Relaxed structures: amorphous SiO2/HfO2 with an oxide layer of 75% Ho and 25% B

Each slab has the added oxide between SiO2 below and HfO2 above. Learned potentials melted, quenched and relaxed it. DFT then relaxed only its middle, for up to 12 steps.

A slab (B2Hf24Ho6O108Si24), relaxed in r2SCAN:
164
Lattice="10.5 0 0 0 10.5 0 0 0 29" pbc="T T F"
O 4.413 2.258 5.169
O 3.94 5.146 5.219
O 2.058 3.404 5.358
O 4.41 7.723 5.473
O 2.868 0.084 5.63
O 1.858 6.798 5.628
O 5.436 10.142 5.56
Si 3.628 3.621 5.703
O 9.622 7.086 5.677
O 7.02 7.79 5.835
Si 4.308 0.776 5.918
O 0.536 1.276 5.866
Si 3.434 6.524 5.955
O 0.703 9.109 6.047
Si 5.616 8.594 6.124
O 10.113 3.799 6.198
Si 0.883 2.815 6.287
O 7.891 5.193 6.308
Si 0.564 7.515 6.305
Si 8.194 6.815 6.428
Si 1.424 10.497 6.366
O 8.135 2.381 7.019
Si 8.693 3.921 6.972
O 3.928 3.719 7.292
O 4.317 1.161 7.509
O 3.536 6.479 7.565
O 5.439 8.671 7.741
O 1.507 2.741 7.803
O 0.491 7.145 7.901
O 1.609 0.13 7.988
O 6.822 0.281 8.037
O 8.406 7.182 8.009
Si 4.563 2.6 8.246
Si 7.302 1.797 8.303
O 6.127 2.892 8.344
O 8.848 4.271 8.532
Si 1.221 1.483 8.79
Si 9.74 7.282 8.947
Si 6.03 9.64 8.891
Si 2.865 6.503 9.006
O 10.282 0.944 9.414
O 9.823 8.803 9.368
O 2.259 5.137 9.533
O 7.945 1.843 9.791
O 4.263 2.565 9.819
O 5.09 0.083 9.907
O 3.124 7.691 9.943
O 6.924 8.848 9.978
O 2.041 1.762 10.085
Si 9.23 4.641 10.06
O 9.566 6.231 10.124
Si 10.193 10.06 10.336
O 0.128 4.009 10.606
Si 4.888 1.415 10.824
O 7.989 4.16 10.967
Si 1.524 4.805 11.024
O 1.058 9.702 11.046
Si 7.69 2.563 11.237
O 8.903 10.041 11.363
Si 7.48 9.211 11.493
Si 2.289 2.054 11.621
O 6.13 2.169 11.581
O 2.378 3.669 11.807
O 1.375 6.144 11.823
Ho 2.142 8.138 11.927
O 3.713 1.276 11.954
O 7.698 7.859 12.357
O 6.476 10.075 12.415
O 8.509 2.152 12.548
O 1.278 1.415 12.651
O 3.749 8.892 13.079
Ho 5.598 8.02 13.844
O 0.852 8.899 13.801
Ho 10.433 2.696 13.883
Ho 2.759 0.158 14.009
Ho 7.128 0.979 14.014
Ho 9.045 8.054 14.06
O 0.043 4.72 14.444
O 4.579 6.239 14.504
O 4.734 1.081 14.582
O 7.515 6.784 14.919
O 7.679 9.506 14.92
O 1.745 1.811 15.099
O 8.967 1.751 15.147
B 1.14 8.371 15.059
O 0.214 7.438 15.503
O 2.252 8.864 15.706
O 5.178 8.737 15.847
B 5.087 1.315 15.877
Si 4.423 5.514 15.913
O 3.428 4.233 15.971
O 6.399 1.033 16.189
Hf 0.007 5.426 16.286
Si 7.339 6.238 16.43
O 5.971 5.339 16.592
Hf 2.299 2.748 16.701
O 4.238 1.78 16.849
Hf 6.836 9.552 16.822
O 0.361 3.455 16.864
O 8.642 5.412 16.913
Hf 9.562 1.788 17.036
O 3.827 6.451 17.137
Hf 3.672 8.471 17.221
O 0.736 0.788 17.416
O 7.381 7.561 17.446
O 8.48 10.453 17.598
O 1.146 6.153 17.746
O 5.015 10.093 18.01
O 8.448 2.297 18.543
O 2.155 8.945 18.629
O 2.504 2.113 18.661
O 4.77 3.792 18.906
O 4.695 7.823 18.894
Hf 4.527 1.881 18.985
O 9.973 8.449 19.135
Hf 1.475 0.318 19.172
Hf 4.73 5.765 19.195
Hf 1.083 7.168 19.387
Hf 8.255 0.604 19.497
Hf 8.364 7.354 19.513
O 7.178 9.111 19.634
Hf 5.203 9.39 19.922
O 3.443 0.351 20.048
O 10.188 0.652 20.047
O 6.231 0.918 19.971
O 2.975 6.143 20.027
O 6.58 6.17 19.975
O 9.942 6.13 20.056
O 1.33 2.255 21.674
O 4.831 2.253 21.672
O 8.332 2.253 21.672
O 1.33 7.506 21.681
O 4.83 7.504 21.676
O 8.335 7.503 21.679
O 1.333 4.98 21.874
O 4.831 4.979 21.872
O 8.334 4.978 21.872
O 1.333 10.228 21.871
O 4.833 10.227 21.869
O 8.336 10.226 21.871
Hf 3.083 0.842 22.157
Hf 6.585 0.841 22.156
Hf 10.084 0.842 22.158
Hf 3.082 6.094 22.165
Hf 6.584 6.092 22.163
Hf 10.083 6.094 22.166
Hf 1.332 3.506 23.26
Hf 4.832 3.504 23.258
Hf 8.333 3.504 23.258
Hf 1.333 8.759 23.264
Hf 4.833 8.757 23.26
Hf 8.335 8.756 23.262
O 3.085 2.212 23.628
O 6.583 2.212 23.626
O 10.08 2.21 23.631
O 3.088 7.463 23.636
O 6.58 7.464 23.631
O 10.081 7.461 23.64
O 3.081 4.652 23.688
O 6.583 4.652 23.686
O 10.083 4.651 23.688
O 3.082 9.905 23.684
O 6.584 9.904 23.683
O 10.085 9.903 23.687

A slab (B2Hf24Ho6O108Si24), relaxed in r2SCAN:
164
Lattice="10.5 0 0 0 10.5 0 0 0 29" pbc="T T F"
O 0.461 9.756 5.216
O 0.655 1.933 5.322
O 9.621 7.134 5.412
O 3.019 0.403 5.649
O 9.746 4.379 5.715
Si 1.363 0.512 5.826
Si 9.87 8.713 5.91
O 8.379 9.39 5.9
Si 10.28 2.947 6.306
O 5.738 10.232 6.329
Si 9.252 5.818 6.359
Si 4.124 10.233 6.707
O 8.962 2.128 6.845
O 7.651 5.815 6.765
O 4.944 6.432 6.843
O 3.642 8.702 6.767
Si 7.14 9.61 6.957
O 2.16 6.698 7.306
O 1.25 0.537 7.442
O 0.056 8.493 7.363
Si 3.674 7.267 7.478
O 0.745 3.134 7.622
Si 6.43 6.566 7.557
O 6.796 8.162 7.62
O 10.139 5.967 7.716
Si 0.728 7.141 7.958
O 7.773 0.113 8.07
O 4.055 0.388 8.2
Si 8.644 1.46 8.296
Si 0.999 1.764 8.479
O 10.043 1.359 9.128
O 6.143 5.999 9.079
O 3.961 7.389 9.073
O 7.609 2.414 9.162
O 2.305 1.858 9.433
O 0.777 7.473 9.527
Si 3.761 1.125 9.582
O 4.948 2.186 9.822
Si 5.145 6.822 10.083
Si 6.491 2.472 10.346
O 6.188 7.941 10.726
Si 0.066 8.056 10.842
O 3.744 10.466 10.765
O 8.929 8.038 10.854
O 0.705 9.533 11.134
O 4.46 6.008 11.247
O 6.818 1.205 11.329
O 6.425 3.74 11.3
O 0.791 1.684 11.611
Si 7.5 8.097 11.655
O 0.992 4.395 11.791
O 0.6 7.066 11.979
Si 0.831 0.194 12.255
O 3.079 2.926 12.271
Si 3.717 10.02 12.307
Si 1.498 2.947 12.359
Ho 4.703 4.301 12.391
O 7.396 9.524 12.395
Si 6.625 0.386 12.662
Si 0.872 5.697 12.739
O 3.713 8.428 12.721
O 2.375 0.158 13.015
O 7.455 7.102 12.962
O 5.021 0.152 13.095
O 10.206 0.057 13.354
O 2.416 5.987 13.45
Si 2.936 7.523 13.839
O 0.772 2.8 13.891
O 10.304 5.481 13.867
O 7.213 1.021 14.046
O 1.626 8.445 14.13
O 9.394 8.079 14.449
Si 7.857 7.527 14.492
O 5.013 4.603 14.569
Ho 9.49 1.488 14.678
O 2.889 2.831 15.001
Si 0.332 8.327 15.074
B 1.479 2.899 15.203
O 3.722 7.182 15.233
O 6.969 8.681 15.21
O 7.836 6.153 15.374
Ho 3.148 0.77 15.484
Ho 3.178 4.903 15.742
Hf 6.43 0.065 15.773
Ho 6.597 4.482 15.885
Ho 9.845 5.217 15.865
O 0.298 9.799 15.853
O 1.035 1.74 16.015
O 8.534 3.265 15.985
O 1.152 4.073 16
O 5.115 1.733 16.102
O 0.722 7.134 16.096
O 4.638 9.586 16.114
O 8.338 0.596 16.329
Hf 4.333 7.857 17.125
B 10.288 9.882 17.106
O 5.673 5.94 17.403
O 3.195 3.463 17.7
O 2.861 6.189 17.718
O 2.605 8.743 17.664
O 3.007 0.906 17.777
Hf 8.24 1.994 17.769
O 9.951 8.748 17.788
O 10.269 0.519 17.907
O 6.443 0.592 17.913
O 6.672 3.345 17.972
O 10.131 5.871 17.971
Hf 4.795 2.153 18.139
Hf 1.293 2.265 18.099
Hf 1.08 7.38 18.145
O 9.805 3.074 18.411
O 4.86 8.932 18.883
Hf 6.219 5.143 19.222
Hf 3.078 4.908 19.323
Hf 2.894 10.027 19.312
O 1.405 3.781 19.463
O 4.779 3.754 19.539
Hf 10.071 4.764 19.548
O 8.066 8.912 19.541
O 1.152 8.983 19.639
Hf 9.784 9.851 19.642
Hf 6.435 9.97 19.593
O 4.667 0.9 19.822
O 8.274 1.001 19.76
O 1.389 1.06 19.787
O 8.14 5.466 19.812
O 1.236 6.233 19.863
O 4.663 6.269 19.855
O 2.954 2.773 21.442
O 6.456 2.774 21.443
O 9.957 2.772 21.445
O 2.958 8.023 21.44
O 6.46 8.025 21.439
O 9.96 8.025 21.439
O 2.957 0.246 21.635
O 6.459 0.248 21.637
O 9.957 0.245 21.639
O 2.958 5.497 21.638
O 6.455 5.496 21.637
O 9.954 5.496 21.639
Hf 1.206 1.36 21.927
Hf 4.708 1.361 21.924
Hf 8.208 1.362 21.928
Hf 1.206 6.61 21.923
Hf 4.707 6.612 21.924
Hf 8.204 6.61 21.925
Hf 2.956 4.024 23.027
Hf 6.454 4.024 23.027
Hf 9.955 4.024 23.029
Hf 2.957 9.274 23.025
Hf 6.458 9.275 23.025
Hf 9.957 9.272 23.026
O 1.207 2.728 23.399
O 4.706 2.728 23.397
O 8.208 2.729 23.4
O 1.206 7.979 23.394
O 4.709 7.98 23.395
O 8.207 7.979 23.396
O 4.706 10.42 23.449
O 1.206 5.17 23.45
O 4.706 5.17 23.452
O 8.203 5.17 23.453
O 1.207 10.42 23.452
O 8.206 10.421 23.454

A slab (B2Hf24Ho6O108Si24), relaxed in r2SCAN:
164
Lattice="10.5 0 0 0 10.5 0 0 0 29" pbc="T T F"
O 3.448 8.718 5.11
O 6.03 9.548 5.24
O 0.634 7.739 5.265
O 8.596 8.468 5.598
O 4.009 0.845 5.706
Si 2.166 7.961 5.836
Si 4.506 9.771 5.821
O 7.993 0.663 5.871
O 9.42 3.087 5.99
Si 7.485 9.611 6.013
O 9.349 5.873 6.082
O 2.666 6.396 6.062
O 3.148 3.468 6.174
Si 9.773 7.464 6.154
O 10.472 0.589 6.256
Si 9.185 1.55 6.55
Si 3.411 1.947 6.769
Si 9.834 4.478 6.795
Si 2.521 4.906 6.77
O 0.948 4.583 6.944
O 1.863 9.152 6.95
Si 1.078 0.036 7.312
O 2.069 1.305 7.427
O 4.611 9.432 7.419
O 7.209 9.273 7.576
O 10.144 7.732 7.731
O 8.902 1.745 8.15
O 4.399 2.02 8.066
O 3.348 5.159 8.127
O 9.188 4.302 8.284
Si 5.838 8.989 8.374
O 0.243 10.16 8.652
O 5.655 7.423 8.762
O 6.767 2.67 8.928
Si 8.379 2.993 9.002
Si 10.422 8.631 9.038
Si 5.542 1.559 9.165
O 5.849 10.415 9.295
Si 3.422 4.993 9.741
O 1.236 8.083 9.802
O 7.598 6.084 9.951
O 9.124 8.341 9.99
O 3.002 3.494 10.127
O 4.984 5.317 10.146
Si 6.029 6.537 10.078
O 5.018 1.904 10.649
O 8.813 2.869 10.561
O 2.481 5.993 10.623
O 10.287 6.082 10.658
Si 8.865 6.861 10.654
Si 1.191 6.907 10.913
Si 3.669 2.529 11.272
O 5.92 7.441 11.439
O 2.702 1.277 11.62
O 0.09 1.245 11.732
Si 9.22 2.079 11.913
O 8.398 7.105 12.171
O 8.114 0.899 12.294
O 1.094 7.611 12.37
O 3.999 3.455 12.518
Si 1.452 1.1 12.62
Si 6.93 7.451 12.727
O 9.322 3.188 13.098
O 9.609 9.327 13.138
O 1.554 10.081 13.328
Si 8.255 10.162 13.337
Si 0.588 8.719 13.442
O 7.037 8.98 13.404
O 1.403 2.212 13.742
O 6.495 6.365 13.819
Ho 5.201 4.395 13.866
Si 9.259 4.084 14.472
O 9.268 5.668 14.525
O 3.826 5.971 14.646
O 8.044 0.285 14.825
O 5.296 2.391 14.89
O 7.639 3.797 14.947
O 0.784 8.247 14.967
O 3.348 0.957 15.331
B 4.657 1.297 15.353
Ho 1.717 2.53 15.749
O 10.199 3.542 15.729
B 4.649 6.173 15.655
Ho 7.481 5.888 15.817
Ho 6.952 9.198 15.938
Ho 2.064 9.676 15.871
Ho 7.347 2.006 15.99
O 5.501 0.449 16.12
O 5.295 4.931 16.09
O 5.232 7.393 16.127
O 0.663 0.718 16.228
O 8.508 7.771 16.209
Hf 9.941 7.494 17.544
O 8.428 10.096 17.507
O 8.844 2.372 17.728
O 3.659 2.458 17.733
O 8.782 5.629 17.653
O 3.455 9.412 17.694
O 0.78 5.9 17.805
O 0.692 9.171 17.794
O 6.192 2.437 17.864
O 3.634 5.929 17.897
Hf 10.125 0.679 18.003
O 0.936 2.546 17.95
O 6.031 9.326 17.992
Hf 10.1 4.127 18.124
O 6.228 5.969 18.063
Hf 4.787 0.646 18.181
Hf 4.87 4.229 18.167
Hf 4.853 7.603 18.274
O 8.687 7.758 19.136
Hf 2.318 2.447 19.414
Hf 7.556 2.402 19.435
Hf 7.603 5.93 19.447
Hf 2.169 5.954 19.374
Hf 2.109 9.321 19.38
Hf 7.552 9.517 19.377
O 3.356 0.644 19.585
O 8.7 4.122 19.639
O 3.404 4.166 19.62
O 0.848 0.594 19.719
O 8.687 0.695 19.739
O 3.393 7.708 19.667
O 6.102 0.677 19.788
O 6.138 4.143 19.833
O 0.867 4.218 19.829
O 0.894 7.628 19.868
O 6.201 7.669 19.9
O 2.022 2.421 21.513
O 7.272 2.411 21.514
O 2.024 5.91 21.508
O 7.273 5.914 21.511
O 2.024 9.413 21.512
O 7.274 9.408 21.513
O 4.747 2.411 21.706
O 9.995 2.416 21.704
O 4.748 5.911 21.704
O 9.998 5.913 21.701
O 4.748 9.41 21.704
O 10 9.416 21.706
Hf 0.612 0.667 21.996
Hf 5.863 0.66 21.997
Hf 0.615 4.165 21.994
Hf 5.863 4.162 21.996
Hf 0.615 7.662 21.991
Hf 5.867 7.66 21.997
Hf 3.278 2.413 23.095
Hf 8.529 2.413 23.097
Hf 3.279 5.91 23.092
Hf 8.532 5.911 23.094
Hf 3.28 9.409 23.094
Hf 8.53 9.411 23.095
O 1.986 0.668 23.466
O 4.426 0.659 23.519
O 7.235 0.662 23.467
O 9.676 0.664 23.522
O 1.987 4.168 23.469
O 4.428 4.161 23.52
O 7.238 4.165 23.467
O 9.679 4.163 23.519
O 1.988 7.662 23.463
O 4.428 7.66 23.52
O 7.238 7.663 23.47
O 9.68 7.661 23.516

A slab (B2Hf24Ho6O108Si24), relaxed in r2SCAN:
164
Lattice="10.5 0 0 0 10.5 0 0 0 29" pbc="T T F"
O 6.463 9.793 5.223
O 0.962 0.732 5.276
O 8.982 10.395 5.284
O 3.79 0.089 5.504
O 9.45 2.54 5.524
O 8.366 7.775 5.461
O 7.145 3.904 5.604
O 9.337 5.275 5.834
Si 7.912 9.303 5.802
Si 9.97 1.032 5.884
O 4.889 5.607 5.907
O 4.597 8.189 5.951
Si 2.286 0.317 6.14
O 4.737 3.018 6.147
Si 5.062 9.721 6.061
Si 8.681 3.822 6.171
Si 5.747 4.28 6.338
Si 9.066 6.73 6.516
Si 4.341 6.861 6.812
O 0.046 7.358 6.846
O 1.889 9.407 6.852
O 2.49 1.681 7.014
O 2.732 6.909 7.157
Si 3.699 2.698 7.336
Si 1.471 7.931 7.409
O 7.829 9.237 7.436
O 9.979 0.842 7.5
O 5.452 10.163 7.6
O 8.748 3.639 7.791
O 8.011 6.479 7.775
O 3.157 4.156 7.877
O 6.177 4.528 7.889
O 5.326 6.929 8.121
O 0.675 4.201 8.515
Si 6.609 5.971 8.496
Si 6.807 9.943 8.49
O 4.516 2.015 8.555
O 7.536 0.917 8.7
Si 9.161 0.901 8.917
Si 9.724 3.755 9.056
Si 2.166 4.32 9.137
O 1.336 7.948 9.059
O 9.627 2.263 9.723
O 9.455 10.082 9.825
O 2.384 5.691 9.908
O 6.958 9.158 9.884
Si 4.103 2.495 10.071
O 2.557 3.063 10.095
O 9.256 4.868 10.136
O 6.891 5.876 10.074
Si 1.926 7.178 10.382
O 5.128 3.572 10.614
O 8.891 7.568 10.633
Si 8.426 9.137 10.695
Si 8.36 6.069 10.827
O 3.342 7.929 10.792
O 4.048 1.188 11.064
O 6.65 1.392 11.711
O 1.038 7.01 11.714
Ho 6.782 3.759 11.829
O 5.242 9.501 11.893
Si 5.249 0.623 11.955
Si 4.047 8.434 12.128
O 8.33 9.675 12.188
O 8.028 5.525 12.284
O 4.811 7.192 12.95
O 2.943 9.182 13.063
O 4.946 4.435 13.209
Ho 7.67 0.553 13.596
O 5.105 0.895 13.603
Ho 0.681 6.465 13.747
Si 4.339 5.838 13.768
O 7.063 2.955 13.97
O 2.764 5.901 14.074
O 9.328 7.545 14.16
Hf 5.014 2.715 14.367
B 8.649 6.415 14.527
O 9.294 5.229 14.675
Si 2.645 9.285 14.655
O 9.512 0.641 14.78
O 1.271 8.475 14.98
O 7.301 9.405 15.05
O 3.165 2.86 15.073
O 7.38 6.519 15.071
O 2.513 0.302 15.205
O 4.962 6.006 15.277
O 3.933 8.528 15.342
Hf 5.955 7.997 15.355
O 0.691 2.179 15.556
B 10.328 1.135 15.736
Ho 9.529 9.027 15.688
Si 2.254 1.786 15.822
Ho 7.444 4.418 15.78
O 5.713 2.8 16.201
O 0.924 6.113 16.264
Ho 3.011 6.535 16.321
O 10.392 0.427 16.928
O 5.986 7.968 17.267
O 2.625 1.764 17.417
O 8.732 4.633 17.601
O 9.273 7.829 17.566
O 3.528 4.769 17.697
O 6.238 4.816 17.707
Hf 10.359 5.801 17.851
O 3.263 8.091 17.943
Hf 4.977 3.322 17.966
O 8.082 0.909 18.115
O 5.022 1.148 18.503
O 0.849 4.205 18.567
Hf 9.931 0.926 18.874
Hf 5.108 7.967 19.026
Hf 3.12 1.017 19.178
Hf 7.545 4.794 19.241
O 1.276 6.648 19.171
Hf 8.183 8.078 19.242
O 1.376 10.331 19.186
Hf 2.461 4.847 19.369
Hf 6.778 0.975 19.493
O 6.451 3.038 19.498
O 6.657 6.675 19.482
Hf 2.086 8.427 19.462
O 6.547 9.404 19.498
O 3.566 2.961 19.746
O 9.385 2.566 19.839
O 9.136 6.269 19.767
O 9.292 9.753 19.841
O 3.873 6.473 19.891
O 3.854 9.636 19.857
O 7.911 1.077 21.446
O 7.911 4.573 21.447
O 7.913 8.071 21.444
O 2.658 1.071 21.461
O 2.659 4.561 21.467
O 2.661 8.059 21.46
O 5.181 1.073 21.644
O 5.183 4.571 21.65
O 5.185 8.069 21.64
O 10.436 1.073 21.656
O 10.436 4.571 21.659
O 10.439 8.074 21.651
Hf 4.064 2.821 21.946
Hf 9.32 2.823 21.938
Hf 4.066 6.319 21.945
Hf 9.322 6.323 21.934
Hf 4.068 9.819 21.938
Hf 9.323 9.823 21.935
Hf 1.403 1.069 23.047
Hf 6.652 1.074 23.029
Hf 6.655 4.574 23.032
Hf 1.403 8.068 23.045
Hf 6.654 8.073 23.026
Hf 1.401 4.568 23.051
O 2.695 2.813 23.424
O 7.942 2.827 23.404
O 2.694 6.318 23.419
O 7.943 6.327 23.398
O 2.695 9.815 23.408
O 7.942 9.824 23.396
O 0.251 2.82 23.475
O 5.503 2.823 23.466
O 0.251 6.323 23.471
O 5.503 6.326 23.466
O 0.252 9.821 23.473
O 5.503 9.823 23.459

A slab (B2Hf24Ho6O108Si24), relaxed in r2SCAN:
164
Lattice="10.5 0 0 0 10.5 0 0 0 29" pbc="T T F"
O 3.967 4.629 5.143
O 3.258 1.998 5.379
O 1.226 3.705 5.435
O 4.621 7.228 5.476
Si 2.859 3.557 5.738
O 6.643 5.344 5.806
Si 5.016 5.669 5.89
O 6.356 9.007 6.141
O 9.648 1.973 6.207
O 9.304 4.615 6.186
O 8.404 7.239 6.244
O 3.869 9.921 6.195
Si 10.417 3.417 6.417
Si 4.815 8.59 6.41
O 8.76 9.915 6.368
Si 3.644 0.997 6.625
Si 8.084 5.656 6.571
Si 7.81 8.662 6.773
Si 8.967 0.831 7.156
O 5.014 1.647 7.214
O 2.965 3.715 7.35
O 4.716 5.544 7.468
O 7.546 1.38 7.714
O 2.458 1.23 7.767
O 0.539 3.223 7.936
O 4.599 8.04 7.94
O 2.336 6.853 8.124
O 8.011 5.58 8.2
Si 2.073 2.758 8.302
O 9.85 0.458 8.45
Si 6.07 1.26 8.361
Si 3.93 6.607 8.366
O 7.625 8.585 8.406
O 5.637 10.237 8.729
O 10.43 6.488 8.924
O 0.984 8.976 9.015
Si 1.226 7.375 9.201
Si 6.262 8.883 9.217
Si 9.066 5.781 9.472
Si 0.085 10.181 9.677
O 5.848 2.054 9.753
O 2.238 3.041 9.828
O 4.237 6.362 9.898
O 9.405 4.392 10.254
O 1.083 0.696 10.454
O 8.508 6.937 10.453
O 9.428 9.482 10.593
O 1.815 6.94 10.664
O 6.064 8.543 10.701
Si 2.025 1.924 11.013
O 3.599 1.487 11.172
Si 5.095 2.152 11.227
Si 3.438 6.803 11.263
Si 9.075 8.115 11.454
O 5.147 3.726 11.677
O 3.703 8.261 11.824
Si 9.091 4.084 11.876
O 7.587 4.642 11.912
O 5.733 6.381 11.972
O 1.464 2.694 12.254
O 3.033 5.644 12.312
O 10.362 7.728 12.284
Si 6.252 7.904 12.28
O 5.755 1.219 12.367
O 8.999 2.556 12.447
Si 6.099 4.847 12.445
O 7.826 8.275 12.456
O 10.139 4.981 12.715
Hf 1.135 6.285 12.798
O 5.637 8.464 13.625
Ho 3.524 9.224 13.793
Ho 2.639 3.121 13.943
Si 5.614 1.458 14.014
Si 8.702 2.116 14.033
O 6.087 4.844 14.024
O 1.903 7.712 14.05
O 2.433 0.676 14.051
O 7.142 1.784 14.383
O 4.656 2.68 14.382
O 9.521 0.823 14.502
O 1.665 5.091 14.601
O 5.093 0.139 14.779
O 8.838 3.493 14.886
B 1.781 0.933 15.211
O 1.501 2.268 15.566
Hf 2.445 6.65 15.672
O 4.064 7.897 15.807
Hf 6.661 4.37 15.875
Ho 10.145 4.725 15.95
Ho 6.037 9.042 15.869
Ho 9.882 9.784 15.921
O 8.129 8.482 16.011
O 1.443 10.489 16.158
O 8.138 5.659 16.346
O 0.587 6.864 16.352
O 5.31 5.465 16.756
O 6.917 2.837 17.096
O 2.635 5.656 17.532
O 9.481 0.666 17.644
O 10.269 3.46 17.648
Hf 8.307 7.262 17.619
Ho 1.089 1.726 17.755
O 6.499 10.45 17.773
O 6.303 7.798 17.878
O 9.971 8.518 17.939
O 3.101 2.71 18.007
Hf 4.482 6.758 18.05
O 2.726 8.107 18.105
Hf 7.788 1.552 18.266
Hf 0.983 6.902 18.415
O 9.608 5.905 18.48
O 3.82 0.526 18.77
B 3.851 1.887 18.855
O 1.107 0.108 19.261
Hf 2.948 4.252 19.437
Hf 6.489 9.283 19.423
Hf 10.002 4.142 19.514
O 4.443 5.491 19.485
Hf 2.785 9.491 19.554
Hf 9.847 9.719 19.591
O 8.378 2.864 19.737
O 1.248 5.347 19.672
O 8.111 8.062 19.701
O 8.04 0.084 19.809
O 1.094 2.851 19.842
O 4.635 8.429 19.821
O 4.43 2.624 19.851
O 1.018 8.22 19.965
O 2.869 1.107 21.495
O 6.366 1.109 21.493
O 9.864 1.107 21.49
O 2.868 6.357 21.493
O 6.362 6.358 21.495
O 9.867 6.356 21.491
O 2.87 3.634 21.686
O 6.363 3.635 21.687
O 9.868 3.632 21.686
O 2.869 8.884 21.686
O 6.365 8.886 21.685
O 9.867 8.884 21.686
Hf 1.119 2.518 21.973
Hf 4.616 2.517 21.977
Hf 8.115 2.518 21.975
Hf 1.117 7.769 21.972
Hf 4.617 7.767 21.976
Hf 8.116 7.769 21.975
Hf 2.869 5.104 23.077
Hf 6.366 5.103 23.079
Hf 9.868 5.104 23.074
Hf 2.869 10.353 23.078
Hf 6.367 10.354 23.077
Hf 9.868 10.356 23.075
O 1.113 1.149 23.447
O 8.119 1.148 23.45
O 1.114 6.398 23.444
O 8.118 6.395 23.445
O 4.62 1.148 23.453
O 1.12 3.956 23.501
O 4.615 3.953 23.508
O 8.116 3.954 23.501
O 4.617 6.397 23.451
O 1.119 9.208 23.499
O 4.618 9.205 23.504
O 8.116 9.206 23.501

A slab (B2Hf24Ho6O108Si24), relaxed in r2SCAN:
164
Lattice="10.5 0 0 0 10.5 0 0 0 29" pbc="T T F"
O 2.502 4.258 5.091
O 5.231 5.897 5.313
O 10.445 3.09 5.51
Si 3.899 4.96 5.741
O 7.493 2.953 5.935
O 7.966 6.501 5.97
Si 1.437 3.488 6.104
O 4.702 3.563 6.068
Si 9.06 3.06 6.45
Si 6.396 6.218 6.457
O 0.376 6.528 6.483
O 3.147 6.063 6.713
O 2.119 2.193 6.768
Si 6.14 3.351 6.817
Si 9.309 6.097 6.853
O 9.16 4.525 7.094
O 5.918 7.503 7.313
O 6.425 4.864 7.394
Si 1.668 5.991 7.404
O 9.197 1.808 7.483
O 1.319 4.409 7.464
O 5.834 2.175 7.887
O 3.481 0.656 8.133
O 5.696 10.062 8.052
Si 2.323 1.757 8.321
O 9.209 6.753 8.301
Si 6.169 8.598 8.473
Si 5.029 0.92 8.552
O 7.749 8.847 8.664
O 0.892 1.212 8.842
O 1.892 6.64 8.883
Si 9.854 1.72 8.966
O 9.935 3.267 9.448
O 2.957 2.701 9.511
Si 8.59 7.703 9.508
O 5.155 8.166 9.673
O 9.231 0.623 9.959
O 5.035 1.185 10.156
O 3.934 5.228 10.336
Si 2.495 6.019 10.262
O 9.614 8.549 10.44
O 7.558 7.012 10.572
Si 3.817 2.053 10.744
Si 10.409 4.13 10.742
O 1.385 4.933 10.741
O 1.1 10.016 10.901
Si 9.974 10.049 10.951
O 2.946 7.331 11.113
Si 4.385 8.13 11.091
O 9.271 5.13 11.238
O 3.822 9.6 11.463
O 2.745 1.318 11.754
O 4.38 3.133 11.773
Si 4.556 4.759 11.786
O 6.137 5.106 11.845
Si 2.372 10.206 11.85
O 0.11 3.06 11.918
Si 6.843 6.602 11.989
O 5.515 7.585 12.137
O 9.496 0.002 12.442
Ho 1.996 3.253 13.084
O 3.628 5.099 13.057
Ho 9.011 4.433 13.205
O 1.952 9.674 13.301
O 7.732 6.479 13.351
Si 9.603 1.121 13.638
O 8.45 2.308 13.666
O 0.588 4.838 13.746
O 0.623 1.691 13.875
O 3.549 7.859 14.526
Si 2.86 9.248 14.572
O 3.87 10.465 14.789
O 3.093 2.524 14.896
O 9.346 0.435 15.111
O 0.914 7.081 15.123
Si 0.586 5.475 15.225
Ho 3.858 5.887 15.167
O 5.355 1.654 15.34
B 4.379 2.711 15.263
B 5.035 0.29 15.383
O 4.979 3.905 15.539
O 9.485 5.394 15.632
Ho 7.682 1.712 15.846
Ho 7.808 7.007 15.75
O 1.735 9.435 15.837
O 1.89 4.83 15.941
O 5.89 6.175 15.945
O 5.948 9.968 15.937
Ho 0.772 1.467 16.014
Si 0.632 8.22 16.209
O 9.571 8.54 16.328
O 9.515 2.764 16.488
Hf 5.728 4.697 17.43
O 3.845 5.737 17.524
O 7.201 3.126 17.622
O 7.733 5.672 17.566
O 7.642 0.452 17.69
O 1.274 2.611 17.737
O 1.097 7.895 17.733
O 0.52 0.063 17.824
O 3.983 0.395 17.776
Hf 9.205 4.278 17.826
O 7.443 8.317 17.765
O 4.165 3.258 17.934
O 4.079 8.393 17.858
O 0.465 5.227 18.011
Hf 5.736 9.646 18.035
Hf 2.372 4.35 18.095
Hf 9.143 9.671 18.163
Hf 2.433 9.627 18.279
O 5.786 5.816 19.225
Hf 4.122 1.839 19.343
Hf 7.477 1.856 19.332
Hf 7.517 6.921 19.331
Hf 4.058 6.962 19.303
Hf 0.609 1.647 19.391
Hf 0.515 6.741 19.421
O 5.847 0.568 19.466
O 9.332 3.118 19.545
O 9.275 0.607 19.605
O 2.353 5.81 19.593
O 9.199 5.829 19.616
O 2.323 0.571 19.669
O 9.395 8.351 19.664
O 5.827 8.343 19.782
O 2.364 8.366 19.842
O 5.859 3.038 19.889
O 2.341 3.134 19.858
O 0.583 1.965 21.459
O 4.081 1.965 21.459
O 7.583 1.968 21.458
O 0.584 7.216 21.461
O 4.082 7.216 21.462
O 7.586 7.217 21.461
O 0.589 4.493 21.655
O 4.088 4.492 21.655
O 7.588 4.494 21.653
O 0.587 9.741 21.655
O 4.087 9.741 21.655
O 7.587 9.743 21.652
Hf 2.337 3.377 21.945
Hf 5.838 3.378 21.942
Hf 9.337 3.379 21.943
Hf 2.336 8.628 21.947
Hf 5.837 8.629 21.944
Hf 9.336 8.629 21.945
Hf 0.587 0.714 23.043
Hf 4.088 0.714 23.043
Hf 7.588 0.715 23.041
Hf 0.589 5.964 23.045
Hf 4.089 5.962 23.045
Hf 7.589 5.963 23.044
O 2.333 2.007 23.418
O 5.834 2.008 23.414
O 9.334 2.008 23.414
O 2.334 7.257 23.42
O 5.835 7.258 23.417
O 9.337 7.258 23.418
O 2.34 4.815 23.47
O 5.84 4.817 23.469
O 9.338 4.817 23.468
O 2.338 10.066 23.469
O 5.839 10.067 23.468
O 9.337 10.067 23.468
